Relaxed crystal structures

AuInI4 (I-4), relaxed in HSE06:
{"group": "I-4", "cell": {"a": 6.651, "c": 12.193}, "sites": [["Au", "2a", 0, 0, 0], ["In", "2c", 0, 0.5, 0.25], ["I", "8g", 0.2432, 0.2607, 0.1232]]}

LiAuI4 (P-1), relaxed in HSE06:
{"group": "P-1", "cell": {"a": 7.27, "b": 4.585, "c": 7.699, "alpha": 88.17, "beta": 107.29, "gamma": 98.57}, "sites": [["Au", "1a", 0, 0, 0], ["Li", "1e", 0.5, 0.5, 0], ["I", "2i", 0.3633, 0.0259, 0.2092], ["I", "2i", 0.1198, 0.3357, 0.7586]]}

AgBiI4 (P2/m), relaxed in HSE06:
{"group": "P2/m", "cell": {"a": 7.484, "b": 4.378, "c": 7.783, "beta": 93.12}, "sites": [["Ag", "1a", 0, 0, 0], ["Bi", "1f", 0, 0.5, 0.5], ["I", "2m", 0.25, 0, 0.6626], ["I", "2n", 0.2181, 0.5, 0.1769]]}

CuAuI4 (P2/c), relaxed in HSE06:
{"group": "P2/c", "cell": {"a": 4.906, "b": 7.328, "c": 13.652, "beta": 95.66}, "sites": [["Au", "2a", 0, 0, 0], ["Cu", "2f", 0.5, 0.0686, 0.25], ["I", "4g", 0.1718, 0.2607, 0.1259], ["I", "4g", 0.7168, 0.8353, 0.1308]]}

ZrI2 (P21/m), relaxed in HSE06:
{"group": "P2_1/m", "cell": {"a": 6.88, "b": 3.739, "c": 8.554, "beta": 94.98}, "sites": [["Zr", "2e", 0.1862, 0.25, 1.0052], ["I", "2e", 0.1098, 0.75, 0.2569], ["I", "2e", 0.5998, 0.25, 0.1901]]}

HfZrI4 (P21/m), relaxed in HSE06:
{"group": "P2_1/m", "cell": {"a": 6.84, "b": 3.712, "c": 17.287, "beta": 95.81}, "sites": [["Zr", "2e", 0.1871, 0.25, 0.0025], ["I", "2e", 0.1141, 0.75, 0.1277], ["I", "2e", 0.6025, 0.25, 0.0949], ["Hf", "2e", 0.182, 0.25, 0.5029], ["I", "2e", 0.1161, 0.75, 0.6292], ["I", "2e", 0.6031, 0.25, 0.5928]]}

CuAuI4 (P2/c), relaxed in HSE06:
{"group": "P2/c", "cell": {"a": 7.011, "b": 4.876, "c": 13.731, "beta": 101.29}, "sites": [["Cu", "2e", 0, 0.4402, 0.25], ["Au", "2a", 0, 0, 0], ["I", "4g", 0.2119, 0.3227, 0.9067], ["I", "4g", 0.2386, 0.1324, 0.1684]]}

CuAuI4 (P42/m), relaxed in HSE06:
{"group": "P4_2/m", "cell": {"a": 6.189, "c": 12.667}, "sites": [["Au", "2c", 0, 0.5, 0], ["Cu", "2e", 0, 0, 0.25], ["I", "8k", 0.2237, 0.2886, 0.1462]]}

CuAuI4 (P42/mcm), relaxed in HSE06:
{"group": "P4_2/mcm", "cell": {"a": 6.788, "c": 14.933}, "sites": [["Au", "2a", 0, 0, 0], ["Cu", "2b", 0, 0, 0.25], ["I", "8o", 0.1931, 0.1931, 0.1256]]}

BiCuI4 (Imma), relaxed in HSE06:
{"group": "Imma", "cell": {"a": 11.421, "b": 9, "c": 10.917}, "sites": [["Bi", "4a", 0, 0, 0], ["Cu", "4e", 0, 0.25, 0.2803], ["I", "8h", 0, -0.02, 0.2834], ["I", "8i", 0.1874, 0.25, 0.0103]]}

KAuI4 (I4/mcm), relaxed in HSE06:
{"group": "I4/mcm", "cell": {"a": 8.502, "c": 14.689}, "sites": [["K", "4a", 0, 0, 0.25], ["Au", "4d", 0, 0.5, 0], ["I", "16l", 0.158, 0.658, 0.125]]}

CuAuI4 (C2/c), relaxed in HSE06:
{"group": "C2/c", "cell": {"a": 17.212, "b": 4.902, "c": 13.688, "beta": 128.8}, "sites": [["Cu", "4e", 0, 0.1916, 0.25], ["Au", "4c", 0.25, 0.25, 0], ["I", "8f", 0.0793, 0.1193, 0.9517], ["I", "8f", 0.1585, 0.4273, 0.3001]]}
